Relaxed point defects in Bi4GeSe7 (P-3m1)

Each is one defect in a periodic cell, named by the atoms that it adds and removes. Nearby atoms may have rearranged, and its site needn't be the most stable one. Unless it was free, the lattice is the bulk crystal's, which may come from another functional.

One interstitial Ni atom (Bi64Ge16NiSe112), relaxed in r2SCAN+rVV10:
193
Lattice="16.4542 0 0 8.2271 14.2497 0 0 0 22.8264" pbc="T T T"
Ge 2.166 3.411 0.036
Ge 6.102 3.47 0.042
Ge 10.271 3.528 0.011
Ge 14.411 3.529 0.025
Ge 8.193 7.076 0.005
Ge 16.484 7.068 0.009
Ge 10.22 10.538 0.017
Ge 14.46 10.531 0.004
Ge 6.16 10.658 0.007
Ge 18.518 10.66 0.012
Ni 4.018 1.597 0.559
Se 10.268 1.18 1.542
Se 14.397 1.176 1.548
Se 12.335 4.731 1.549
Se 6.169 8.31 1.549
Se 16.449 11.846 1.55
Se 20.559 11.859 1.542
Se 1.973 1.18 1.63
Se 6.176 1.225 1.583
Se 4.115 4.75 1.561
Se 8.245 4.763 1.564
Se 16.411 4.761 1.584
Se 10.278 8.301 1.557
Se 14.392 8.303 1.554
Se 18.497 8.312 1.55
Se 8.216 11.838 1.556
Se 12.319 11.794 1.575
Bi 8.215 2.381 3.535
Bi 12.332 2.359 3.508
Bi 6.173 5.927 3.533
Bi 10.276 5.906 3.539
Bi 14.402 5.906 3.523
Bi 18.498 5.932 3.535
Bi 8.219 9.485 3.524
Bi 16.454 9.495 3.518
Bi 20.564 9.487 3.517
Bi 10.288 13.021 3.53
Bi 14.38 13.029 3.511
Bi 18.5 13.046 3.51
Bi 22.628 13.047 3.518
Bi 4.103 2.363 3.563
Bi 16.437 2.391 3.567
Bi 12.331 9.439 3.574
Se 6.182 3.582 5.118
Se 10.287 3.551 5.1
Se 14.357 3.565 5.11
Se 18.475 3.591 5.127
Se 8.219 7.11 5.097
Se 12.323 7.107 5.125
Se 16.445 7.116 5.092
Se 20.56 7.12 5.092
Se 10.264 10.655 5.112
Se 14.398 10.682 5.1
Se 18.508 10.682 5.085
Se 22.61 10.678 5.088
Se 8.217 14.233 5.088
Se 12.334 14.211 5.092
Se 16.435 14.235 5.071
Se 20.557 14.239 5.075
Se 2.059 1.184 7.899
Se 6.174 1.183 7.899
Se 10.287 1.184 7.897
Se 14.398 1.186 7.898
Se 4.116 4.745 7.902
Se 8.236 4.747 7.905
Se 12.34 4.749 7.905
Se 16.45 4.748 7.905
Se 6.174 8.307 7.898
Se 10.286 8.306 7.906
Se 14.4 8.31 7.9
Se 18.513 8.308 7.897
Se 8.23 11.869 7.9
Se 12.343 11.868 7.901
Se 16.458 11.872 7.899
Se 20.571 11.87 7.898
Bi 4.117 2.368 9.472
Bi 8.232 2.369 9.473
Bi 12.343 2.371 9.471
Bi 16.455 2.37 9.473
Bi 6.174 5.933 9.472
Bi 10.286 5.933 9.482
Bi 14.398 5.935 9.476
Bi 18.513 5.935 9.472
Bi 8.231 9.493 9.472
Bi 12.344 9.494 9.474
Bi 16.457 9.495 9.47
Bi 20.572 9.493 9.468
Bi 10.287 13.057 9.472
Bi 14.401 13.057 9.472
Bi 18.515 13.057 9.469
Bi 22.629 13.057 9.469
Se 2.055 3.555 11.413
Se 6.169 3.554 11.415
Se 10.282 3.556 11.417
Se 14.395 3.559 11.415
Se 4.112 7.117 11.41
Se 8.223 7.118 11.417
Se 12.339 7.121 11.423
Se 16.452 7.12 11.414
Se 6.168 10.681 11.41
Se 10.282 10.681 11.415
Se 14.398 10.68 11.415
Se 18.51 10.681 11.41
Se 8.226 14.243 11.412
Se 12.339 14.241 11.414
Se 16.454 14.241 11.413
Se 20.567 14.246 11.411
Bi 20.563 11.868 13.347
Bi 2.05 1.177 13.355
Bi 6.166 1.176 13.356
Bi 10.279 1.178 13.356
Bi 14.392 1.179 13.354
Bi 4.108 4.741 13.356
Bi 8.221 4.74 13.358
Bi 12.335 4.742 13.361
Bi 16.448 4.741 13.357
Bi 6.161 8.303 13.354
Bi 10.277 8.301 13.358
Bi 14.393 8.301 13.358
Bi 18.506 8.302 13.353
Bi 8.22 11.867 13.354
Bi 12.336 11.866 13.354
Bi 16.451 11.866 13.355
Se 4.108 2.366 14.926
Se 8.221 2.366 14.928
Se 12.336 2.366 14.931
Se 16.45 2.368 14.927
Se 6.162 5.93 14.929
Se 10.276 5.928 14.932
Se 14.393 5.927 14.931
Se 18.507 5.929 14.928
Se 8.216 9.492 14.926
Se 12.335 9.49 14.926
Se 16.454 9.489 14.928
Se 20.56 9.497 14.923
Se 10.278 13.052 14.926
Se 14.394 13.051 14.927
Se 18.509 13.054 14.924
Se 22.618 13.057 14.924
Se 12.352 0.005 17.724
Se 2.062 3.55 17.745
Se 6.173 3.557 17.737
Se 10.283 3.562 17.743
Se 14.412 3.558 17.748
Se 8.225 7.102 17.74
Se 12.344 7.097 17.738
Se 16.464 7.09 17.747
Se 20.567 7.148 17.718
Se 10.281 10.65 17.702
Se 14.407 10.647 17.704
Se 18.529 10.694 17.709
Se 22.607 10.694 17.705
Se 8.226 14.244 17.71
Se 12.346 14.223 17.721
Se 16.48 14.234 17.706
Bi 8.213 11.829 19.248
Bi 12.344 11.811 19.233
Bi 2.044 1.142 19.297
Bi 6.197 1.139 19.282
Bi 10.287 1.171 19.302
Bi 14.406 1.169 19.309
Bi 8.218 4.724 19.309
Bi 12.344 4.719 19.317
Bi 16.467 4.721 19.321
Bi 4.114 4.771 19.287
Bi 6.164 8.284 19.308
Bi 10.288 8.267 19.31
Bi 14.396 8.264 19.312
Bi 18.518 8.275 19.316
Bi 16.47 11.831 19.253
Bi 20.566 11.866 19.26
Se 4.149 2.43 21.185
Se 10.246 13.006 21.229
Se 14.426 13.021 21.226
Se 8.233 2.337 21.267
Se 16.467 2.322 21.279
Se 12.344 2.358 21.272
Se 10.288 5.932 21.274
Se 14.398 5.93 21.278
Se 6.168 5.992 21.254
Se 18.524 5.991 21.251
Se 8.228 9.494 21.264
Se 12.344 9.468 21.267
Se 16.449 9.494 21.27
Se 20.568 9.501 21.272
Se 18.504 13.06 21.269
Se 22.623 13.051 21.268
Ge 12.323 13.719 22.649
Ge 12.339 7.088 22.807
Ge 20.568 7.131 22.794
Ge 16.491 14.225 22.769
Ge 20.569 14.223 22.802
Ge 24.638 14.215 22.779

One interstitial P atom (Bi28Ge7PSe49, charge -3), loosely relaxed in r2SCAN+rVV10:
85
Lattice="8.2271 7.1249 0 10.2839 -3.5624 0 2.0568 3.5624 -22.8264" pbc="T T T"
Se 10.435 0.991 -21.514
Se 4.148 4.727 -21.519
Se 16.247 4.693 -21.475
Se 14.532 8.468 -21.54
Se 8.303 4.746 -21.401
Se 12.289 4.722 -21.431
Se 10.286 8.233 -21.42
Bi 8.551 2.279 -19.586
Bi 18.335 5.681 -19.525
Bi 14.261 6.205 -19.476
Bi 10.308 5.899 -19.339
Bi 12.591 2.246 -19.094
Bi 6.054 5.694 -19.091
Bi 4.071 2.559 -18.993
Se 16.444 7.053 -17.973
Se 6.734 3.18 -17.885
Se 11.763 -0.274 -17.819
Se 10.381 3.513 -17.782
Se 14.343 4.13 -17.844
Se 8.194 6.98 -17.751
Se 12.281 7.186 -17.647
P 4.156 4.722 -17.531
Se 6.137 1.246 -14.822
Se 10.273 1.232 -14.826
Se 8.185 4.799 -14.822
Se 12.313 4.764 -14.823
Se 16.43 4.78 -14.84
Se 10.283 8.364 -14.823
Se 14.364 1.242 -14.718
Bi 8.208 2.404 -13.26
Bi 10.261 5.96 -13.265
Bi 14.374 5.963 -13.272
Bi 18.485 5.959 -13.272
Bi 4.089 2.392 -13.178
Bi 12.302 2.408 -13.173
Bi 6.157 5.975 -13.178
Se 8.207 0.016 -11.319
Se 12.299 -0.001 -11.275
Se 6.171 3.579 -11.283
Se 10.239 3.6 -11.271
Se 14.373 3.604 -11.287
Se 8.232 7.147 -11.28
Se 12.321 7.122 -11.29
Bi 6.158 1.193 -9.351
Bi 2.036 1.198 -9.347
Bi 10.26 1.201 -9.349
Bi 14.382 1.203 -9.347
Bi 8.221 4.766 -9.331
Bi 12.32 4.762 -9.335
Bi 16.442 4.764 -9.349
Se 10.267 -1.189 -7.784
Se 4.107 2.379 -7.791
Se 8.204 2.365 -7.777
Se 12.318 2.359 -7.785
Se 16.427 2.382 -7.782
Se 10.275 5.934 -7.761
Se 14.389 5.931 -7.782
Se 4.14 0.05 -5.213
Se 8.228 0.021 -5.188
Se 12.327 0.009 -5.198
Se 6.176 3.597 -5.211
Se 10.294 3.551 -5.207
Se 14.407 3.566 -5.226
Se 8.251 7.137 -5.21
Bi 2.071 1.196 -3.576
Bi 6.156 1.189 -3.625
Bi 10.308 1.187 -3.605
Bi 14.401 1.206 -3.608
Bi 12.366 4.748 -3.606
Bi 16.463 4.747 -3.595
Bi 8.237 4.772 -3.63
Se 6.194 -1.185 -1.766
Se 10.259 -1.249 -1.761
Se 4.108 2.42 -1.751
Se 10.346 5.909 -1.757
Se 16.492 2.33 -1.748
Se 8.25 2.389 -1.66
Se 12.33 2.416 -1.75
Ge 12.385 -0.083 -0.076
Ge 0.049 0.004 -0.112
Ge 4.124 -0.004 -0.14
Ge 8.255 0.08 -0.056
Ge 10.288 3.508 -0.124
Ge 6.242 3.618 -0.08
Ge 14.386 3.594 -0.107

One interstitial P atom (Bi28Ge7PSe49, charge -1), loosely relaxed in r2SCAN+rVV10:
85
Lattice="8.2271 7.1249 0 10.2839 -3.5624 0 2.0568 3.5624 -22.8264" pbc="T T T"
Se 10.257 1.04 -21.489
Se 4.105 4.711 -21.463
Se 8.338 4.679 -21.488
Se 12.345 4.698 -21.374
Se 16.388 4.65 -21.382
Se 10.307 8.252 -21.394
Se 14.404 8.334 -21.42
Bi 4.122 2.337 -19.486
Bi 8.363 2.338 -19.451
Bi 18.502 5.814 -19.471
Bi 12.386 2.223 -19.38
Bi 6.194 5.769 -19.379
Bi 10.288 5.894 -19.42
Bi 14.413 6.023 -19.421
Se 12.253 -0.155 -17.889
Se 6.285 3.358 -17.894
Se 12.292 7.201 -17.895
Se 16.539 7.154 -17.912
Se 10.355 3.52 -17.819
Se 8.193 7.037 -17.827
P 14.425 2.458 -17.689
Se 14.368 4.585 -17.135
Se 6.139 1.194 -14.805
Se 10.275 1.2 -14.795
Se 8.193 4.778 -14.799
Se 10.265 8.334 -14.779
Se 14.368 1.203 -14.727
Se 12.237 4.785 -14.708
Se 16.51 4.783 -14.715
Bi 8.199 2.375 -13.254
Bi 4.089 2.376 -13.199
Bi 12.288 2.378 -13.175
Bi 6.156 5.935 -13.178
Bi 10.219 5.947 -13.18
Bi 18.517 5.947 -13.182
Bi 14.373 5.951 -13.197
Se 8.197 0.008 -11.283
Se 6.165 3.552 -11.271
Se 10.236 3.557 -11.268
Se 14.376 3.569 -11.274
Se 12.32 7.114 -11.27
Se 12.355 0.004 -11.235
Se 8.186 7.144 -11.226
Bi 2.038 1.184 -9.324
Bi 6.151 1.178 -9.342
Bi 10.262 1.185 -9.334
Bi 14.384 1.185 -9.34
Bi 8.201 4.747 -9.325
Bi 12.32 4.748 -9.341
Bi 16.427 4.749 -9.334
Se 10.264 -1.206 -7.765
Se 8.204 2.346 -7.767
Se 4.101 2.359 -7.769
Se 12.318 2.351 -7.774
Se 6.155 5.927 -7.761
Se 10.267 5.911 -7.765
Se 14.361 5.918 -7.769
Se 4.122 -0.025 -5.172
Se 8.226 -0.029 -5.169
Se 12.349 -0.019 -5.171
Se 10.282 3.537 -5.17
Se 14.4 3.537 -5.174
Se 6.181 3.554 -5.165
Se 8.236 7.11 -5.177
Bi 6.181 1.141 -3.602
Bi 10.309 1.145 -3.589
Bi 2.054 1.15 -3.597
Bi 14.406 1.157 -3.59
Bi 8.242 4.711 -3.606
Bi 12.358 4.71 -3.601
Bi 16.463 4.716 -3.594
Se 10.3 -1.255 -1.703
Se 6.175 -1.229 -1.675
Se 8.226 2.346 -1.665
Se 12.308 2.325 -1.682
Se 16.455 2.325 -1.673
Se 4.136 2.36 -1.668
Se 10.317 5.9 -1.67
Ge 4.128 -0.059 -0.139
Ge 8.248 0 -0.092
Ge 12.363 -0.032 -0.074
Ge 6.168 3.469 -0.118
Ge 10.341 3.49 -0.099
Ge 14.494 3.512 -0.112
Ge 8.27 7.102 -0.135

One interstitial P atom (Bi28Ge7PSe49, charge +1), relaxed in r2SCAN+rVV10:
85
Lattice="8.2271 7.1249 0 10.2839 -3.5624 0 2.0568 3.5624 -22.8264" pbc="T T T"
Ge 6.097 3.621 -22.804
Se 16.322 4.801 -21.352
Se 14.319 8.409 -21.355
Se 4.049 4.781 -21.332
Se 8.129 4.795 -21.305
Se 12.25 4.823 -21.343
Se 10.078 1.307 -21.24
Se 10.299 8.387 -21.246
Bi 12.275 2.456 -19.424
Bi 14.266 6.048 -19.37
Bi 18.384 5.971 -19.423
Bi 6.1 6.051 -19.422
Bi 3.943 2.407 -19.35
Bi 8.252 2.366 -19.339
Bi 10.198 5.981 -19.329
Se 12.164 0.016 -17.878
Se 10.263 3.551 -17.775
Se 14.307 3.669 -17.84
Se 16.4 7.134 -17.776
Se 8.145 7.162 -17.792
Se 12.234 7.162 -17.743
Se 6.064 3.752 -17.555
P 5.286 5.31 -15.964
Se 13.797 0.668 -15.138
Se 6.297 1.129 -14.879
Se 8.591 4.679 -14.896
Se 12.516 4.688 -14.863
Se 16.668 4.761 -14.88
Se 10.378 1.146 -14.828
Se 10.412 8.182 -14.822
Bi 6.49 5.833 -13.529
Bi 8.342 2.277 -13.278
Bi 14.578 5.842 -13.283
Bi 4.251 2.2 -13.229
Bi 12.404 2.345 -13.204
Bi 10.501 5.854 -13.23
Bi 18.684 5.877 -13.249
Se 8.39 -0.054 -11.351
Se 6.304 3.507 -11.369
Se 10.429 3.457 -11.353
Se 14.573 3.472 -11.398
Se 8.396 7.049 -11.368
Se 12.498 -0.067 -11.34
Se 12.547 7.052 -11.327
Bi 2.2 1.087 -9.403
Bi 6.335 1.147 -9.415
Bi 10.447 1.103 -9.384
Bi 14.566 1.1 -9.433
Bi 12.539 4.645 -9.412
Bi 8.369 4.681 -9.4
Bi 16.604 4.672 -9.442
Se 10.433 5.833 -7.855
Se 6.322 5.866 -7.853
Se 14.555 5.855 -7.862
Se 10.42 -1.292 -7.847
Se 4.264 2.298 -7.85
Se 8.384 2.307 -7.828
Se 12.507 2.283 -7.844
Se 4.04 0.087 -5.13
Se 8.156 0.083 -5.126
Se 12.27 0.092 -5.126
Se 6.104 3.652 -5.132
Se 10.22 3.652 -5.121
Se 14.322 3.662 -5.126
Se 8.161 7.218 -5.121
Bi 1.96 1.273 -3.579
Bi 6.089 1.272 -3.564
Bi 10.196 1.269 -3.569
Bi 14.326 1.266 -3.551
Bi 8.134 4.828 -3.558
Bi 12.273 4.832 -3.587
Bi 16.364 4.839 -3.542
Se 6.103 -1.104 -1.594
Se 10.196 -1.122 -1.582
Se 12.265 2.448 -1.596
Se 16.383 2.448 -1.579
Se 4.07 2.488 -1.589
Se 8.141 2.453 -1.586
Se 10.172 6.039 -1.57
Ge 10.307 -3.506 -0.12
Ge 8.111 0.116 -0.082
Ge 12.238 0.111 -0.055
Ge 6.008 3.609 -0.111
Ge 14.268 3.669 -0.073
Ge 10.226 3.633 -0.033

One interstitial P atom (Bi28Ge7PSe49, charge +3), loosely relaxed in r2SCAN+rVV10:
85
Lattice="8.2271 7.1249 0 10.2839 -3.5624 0 2.0568 3.5624 -22.8264" pbc="T T T"
Ge 12.35 7.144 -22.807
Se 8.305 4.715 -21.357
Se 4.07 4.679 -21.34
Se 16.469 4.803 -21.329
Se 14.416 8.276 -21.267
Se 12.295 4.748 -21.237
Se 10.347 8.336 -21.24
Se 10.296 1.183 -21.141
Bi 6.184 5.93 -19.766
Bi 10.394 5.825 -19.357
Bi 4.024 2.344 -19.323
Bi 12.368 2.281 -19.338
Bi 8.333 2.403 -19.33
Bi 14.463 6.006 -19.33
Bi 18.446 5.992 -19.341
Se 14.616 3.447 -17.791
Se 8.047 6.957 -17.774
Se 12.309 -0.059 -17.726
Se 10.357 3.509 -17.727
Se 6.188 3.777 -17.733
Se 12.358 7.08 -17.745
Se 16.458 7.163 -17.721
P 6.26 5.898 -16.479
Se 6.15 1.181 -14.899
Se 10.266 1.206 -14.883
Se 12.294 4.773 -14.895
Se 10.284 8.348 -14.904
Se 14.429 1.258 -14.808
Se 16.442 4.676 -14.837
Se 8.11 4.813 -14.834
Bi 8.183 2.306 -13.289
Bi 4.11 2.365 -13.306
Bi 12.269 2.414 -13.28
Bi 14.329 5.935 -13.313
Bi 18.533 5.949 -13.309
Bi 10.287 5.995 -13.3
Bi 6.126 5.95 -13.05
Se 8.197 0.011 -11.388
Se 12.316 -0.017 -11.377
Se 10.268 3.573 -11.377
Se 12.312 7.111 -11.42
Se 6.156 3.522 -11.325
Se 14.34 3.58 -11.314
Se 8.238 7.149 -11.32
Bi 2.042 1.197 -9.376
Bi 6.165 1.166 -9.374
Bi 10.267 1.184 -9.447
Bi 14.366 1.173 -9.395
Bi 8.216 4.744 -9.397
Bi 12.301 4.742 -9.381
Bi 16.433 4.744 -9.389
Se 10.27 -1.192 -7.845
Se 8.213 2.344 -7.847
Se 4.111 2.359 -7.818
Se 12.306 2.354 -7.843
Se 6.148 5.912 -7.843
Se 10.252 5.924 -7.818
Se 14.374 5.903 -7.821
Se 4.123 0.023 -5.141
Se 8.231 0.023 -5.142
Se 12.346 0.028 -5.138
Se 6.186 3.577 -5.138
Se 10.296 3.581 -5.138
Se 14.415 3.596 -5.14
Se 8.229 7.156 -5.143
Bi 2.052 1.204 -3.6
Bi 6.18 1.189 -3.594
Bi 10.283 1.191 -3.595
Bi 14.414 1.202 -3.58
Bi 8.231 4.757 -3.598
Bi 12.36 4.759 -3.605
Bi 16.464 4.758 -3.577
Se 6.175 -1.184 -1.573
Se 10.324 -1.171 -1.577
Se 4.126 2.411 -1.557
Se 8.237 2.379 -1.565
Se 12.367 2.373 -1.569
Se 16.466 2.372 -1.592
Se 10.293 5.942 -1.554
Ge 4.145 -0.047 -0.092
Ge 12.366 -0.019 -0.141
Ge 8.288 0.06 -0.086
Ge 6.197 3.571 -0.119
Ge 14.311 3.57 -0.124
Ge 8.302 7.039 -0.103

One interstitial P atom (Bi28Ge7PSe49, atomic moments summing to 0.7 μB), loosely relaxed in r2SCAN+rVV10:
85
Lattice="8.2271 7.1249 0 10.2839 -3.5624 0 2.0568 3.5624 -22.8264" pbc="T T T"
Se 8.358 4.693 -21.46
Se 10.285 1.058 -21.413
Se 16.391 4.641 -21.357
Se 4.108 4.717 -21.42
Se 10.314 8.252 -21.355
Se 14.408 8.346 -21.37
Se 12.351 4.669 -21.313
Bi 14.441 6.058 -19.502
Bi 12.29 2.185 -19.388
Bi 8.329 2.34 -19.429
Bi 4.105 2.351 -19.444
Bi 6.252 5.76 -19.384
Bi 18.498 5.801 -19.428
Bi 10.317 5.896 -19.389
Se 16.518 7.146 -17.892
Se 12.341 7.181 -17.88
Se 12.237 -0.164 -17.834
P 14.425 2.498 -17.758
Se 6.267 3.387 -17.844
Se 10.347 3.498 -17.796
Se 8.201 7.026 -17.788
Se 14.28 4.562 -17.167
Se 6.136 1.181 -14.844
Se 10.271 1.199 -14.834
Se 14.36 1.21 -14.805
Se 8.192 4.777 -14.837
Se 16.486 4.784 -14.764
Se 10.262 8.324 -14.819
Se 12.223 4.786 -14.732
Bi 4.089 2.369 -13.251
Bi 8.193 2.374 -13.294
Bi 12.285 2.378 -13.209
Bi 6.147 5.933 -13.224
Bi 10.207 5.949 -13.201
Bi 14.368 5.945 -13.214
Bi 18.511 5.95 -13.225
Se 8.192 0.003 -11.317
Se 12.351 -0.005 -11.281
Se 10.236 3.548 -11.306
Se 6.159 3.553 -11.316
Se 14.374 3.561 -11.304
Se 8.166 7.145 -11.265
Se 12.314 7.122 -11.308
Bi 6.147 1.179 -9.373
Bi 10.263 1.177 -9.368
Bi 14.385 1.177 -9.37
Bi 8.197 4.747 -9.36
Bi 12.313 4.741 -9.37
Bi 16.428 4.748 -9.363
Bi 2.034 1.18 -9.35
Se 10.262 -1.206 -7.793
Se 8.204 2.344 -7.804
Se 12.317 2.345 -7.806
Se 4.097 2.355 -7.797
Se 6.152 5.923 -7.79
Se 10.264 5.905 -7.794
Se 14.352 5.921 -7.798
Se 14.415 3.542 -5.153
Se 8.248 7.117 -5.157
Se 4.141 -0.02 -5.145
Se 8.237 -0.021 -5.147
Se 12.355 -0.015 -5.149
Se 10.287 3.539 -5.144
Se 6.184 3.553 -5.138
Bi 6.184 1.143 -3.587
Bi 10.307 1.143 -3.575
Bi 2.063 1.16 -3.577
Bi 14.407 1.165 -3.576
Bi 8.25 4.721 -3.6
Bi 12.37 4.714 -3.577
Bi 16.472 4.721 -3.572
Se 10.317 -1.256 -1.658
Se 6.182 -1.242 -1.623
Se 12.335 2.347 -1.624
Se 16.456 2.343 -1.623
Se 4.143 2.357 -1.624
Se 8.252 2.365 -1.616
Se 10.332 5.891 -1.618
Ge 4.125 -0.032 -0.136
Ge 8.257 0.025 -0.059
Ge 6.189 3.471 -0.08
Ge 10.329 3.498 -0.082
Ge 14.494 3.482 -0.104
Ge 8.282 7.1 -0.101
Ge 12.363 -0.053 -0.047

One interstitial P atom (Bi28Ge7PSe49, charge +2, atomic moments summing to 0.6 μB), loosely relaxed in r2SCAN+rVV10:
85
Lattice="8.2271 7.1249 0 10.2839 -3.5624 0 2.0568 3.5624 -22.8264" pbc="T T T"
Ge 6.131 3.609 -22.81
Se 16.326 4.749 -21.326
Se 4.066 4.767 -21.327
Se 8.167 4.773 -21.304
Se 12.287 4.787 -21.323
Se 14.338 8.363 -21.314
Se 10.129 1.303 -21.187
Se 10.313 8.359 -21.237
Bi 6.167 6.027 -19.489
Bi 3.949 2.382 -19.367
Bi 8.32 2.366 -19.364
Bi 12.317 2.417 -19.369
Bi 18.399 5.934 -19.404
Bi 10.247 5.957 -19.303
Bi 14.32 6.041 -19.337
Se 12.17 -0.035 -17.867
Se 10.295 3.538 -17.753
Se 14.405 3.596 -17.791
Se 8.177 7.126 -17.8
Se 16.424 7.132 -17.773
Se 12.272 7.149 -17.741
Se 6.044 3.702 -17.575
P 5.325 5.288 -16.078
Se 13.875 0.768 -15.14
Se 6.263 1.156 -14.911
Se 10.355 1.201 -14.874
Se 8.494 4.722 -14.896
Se 12.487 4.715 -14.912
Se 16.642 4.817 -14.903
Se 10.384 8.228 -14.868
Bi 6.469 5.955 -13.405
Bi 8.313 2.311 -13.311
Bi 10.469 5.884 -13.308
Bi 14.55 5.882 -13.327
Bi 18.665 5.942 -13.308
Bi 4.245 2.2 -13.233
Bi 12.357 2.413 -13.218
Se 8.274 7.037 -11.473
Se 8.338 -0.036 -11.356
Se 12.46 -0.04 -11.357
Se 6.266 3.547 -11.388
Se 10.394 3.492 -11.374
Se 14.524 3.51 -11.399
Se 12.485 7.086 -11.363
Bi 14.517 1.138 -9.456
Bi 2.179 1.139 -9.388
Bi 10.407 1.119 -9.408
Bi 6.304 1.153 -9.436
Bi 8.318 4.687 -9.392
Bi 12.479 4.671 -9.398
Bi 16.543 4.701 -9.436
Se 10.381 -1.266 -7.85
Se 4.187 2.306 -7.86
Se 6.275 5.871 -7.853
Se 10.39 5.867 -7.852
Se 14.507 5.889 -7.855
Se 8.328 2.318 -7.835
Se 12.455 2.313 -7.845
Se 4.058 0.07 -5.105
Se 8.185 0.062 -5.101
Se 12.29 0.076 -5.103
Se 6.115 3.628 -5.108
Se 10.237 3.627 -5.1
Se 14.344 3.644 -5.105
Se 8.186 7.197 -5.1
Bi 10.219 1.243 -3.555
Bi 1.982 1.257 -3.564
Bi 12.302 4.806 -3.573
Bi 6.107 1.257 -3.548
Bi 14.347 1.253 -3.528
Bi 8.157 4.807 -3.548
Bi 16.395 4.815 -3.527
Se 6.119 -1.145 -1.565
Se 10.215 -1.15 -1.565
Se 8.161 2.435 -1.564
Se 12.299 2.441 -1.567
Se 16.4 2.42 -1.56
Se 4.105 2.457 -1.569
Se 10.192 6.016 -1.545
Ge 0.072 0.02 -0.123
Ge 8.175 0.107 -0.072
Ge 6.043 3.589 -0.133
Ge 14.271 3.658 -0.109
Ge 12.249 0.085 -0.029
Ge 10.24 3.609 -0.008

One interstitial Fe atom (Bi28FeGe7Se49, charge +2, atomic moments summing to 3.8 μB), relaxed in r2SCAN+rVV10:
85
Lattice="8.2271 7.1249 0 10.2839 -3.5624 0 2.0568 3.5624 -22.8264" pbc="T T T"
Ge 10.325 3.602 -22.806
Ge 12.339 7.158 -22.757
Se 4.075 4.726 -21.255
Se 8.263 4.729 -21.265
Se 16.445 4.799 -21.257
Se 10.276 1.21 -21.162
Se 12.311 4.76 -21.213
Se 10.317 8.338 -21.208
Se 14.396 8.303 -21.223
Bi 6.193 5.956 -19.525
Bi 12.346 2.317 -19.297
Bi 4.059 2.38 -19.28
Bi 8.29 2.414 -19.286
Bi 10.338 5.891 -19.29
Bi 14.44 5.985 -19.277
Bi 18.469 5.971 -19.29
Se 12.313 -0.032 -17.697
Se 10.314 3.534 -17.696
Se 14.487 3.501 -17.718
Se 6.163 3.659 -17.694
Se 8.15 7.058 -17.725
Se 12.344 7.106 -17.711
Se 16.457 7.138 -17.697
Fe 6.167 5.911 -16.377
Se 6.175 1.121 -14.993
Se 10.275 1.154 -14.971
Se 16.462 4.611 -14.975
Se 12.308 4.728 -14.994
Se 4.178 4.773 -14.961
Se 8.136 4.761 -14.961
Se 10.303 8.299 -14.997
Bi 4.146 2.297 -13.417
Bi 8.196 2.274 -13.394
Bi 12.294 2.368 -13.396
Bi 10.282 5.937 -13.41
Bi 14.346 5.862 -13.411
Bi 18.564 5.89 -13.399
Bi 6.158 5.873 -13.178
Se 8.215 -0.054 -11.484
Se 12.33 -0.071 -11.496
Se 10.29 3.514 -11.488
Se 12.338 7.066 -11.53
Se 6.163 3.47 -11.434
Se 14.359 3.522 -11.429
Se 8.252 7.088 -11.432
Bi 2.056 1.137 -9.481
Bi 6.182 1.11 -9.475
Bi 10.281 1.123 -9.546
Bi 14.387 1.115 -9.48
Bi 8.229 4.683 -9.49
Bi 12.322 4.68 -9.482
Bi 16.45 4.688 -9.486
Se 10.288 -1.252 -7.936
Se 4.115 2.298 -7.91
Se 8.23 2.289 -7.934
Se 12.32 2.303 -7.932
Se 6.165 5.853 -7.927
Se 10.27 5.871 -7.918
Se 14.392 5.855 -7.915
Se 4.109 0.046 -5.081
Se 8.225 0.044 -5.082
Se 12.338 0.049 -5.078
Se 6.173 3.596 -5.079
Se 10.284 3.599 -5.086
Se 14.405 3.612 -5.084
Se 8.223 7.175 -5.084
Bi 2.05 1.225 -3.515
Bi 6.167 1.22 -3.509
Bi 10.28 1.217 -3.518
Bi 14.404 1.22 -3.499
Bi 8.226 4.775 -3.515
Bi 12.349 4.781 -3.526
Bi 16.458 4.781 -3.517
Se 6.159 -1.163 -1.513
Se 10.301 -1.154 -1.513
Se 4.123 2.422 -1.512
Se 8.219 2.41 -1.517
Se 12.354 2.397 -1.513
Se 16.458 2.392 -1.522
Se 10.283 5.968 -1.508
Ge 0.064 -0.018 -0.004
Ge 4.147 -0.021 -0.001
Ge 12.338 0.024 -0.024
Ge 6.189 3.6 -0.044
Ge 14.351 3.587 -0.015
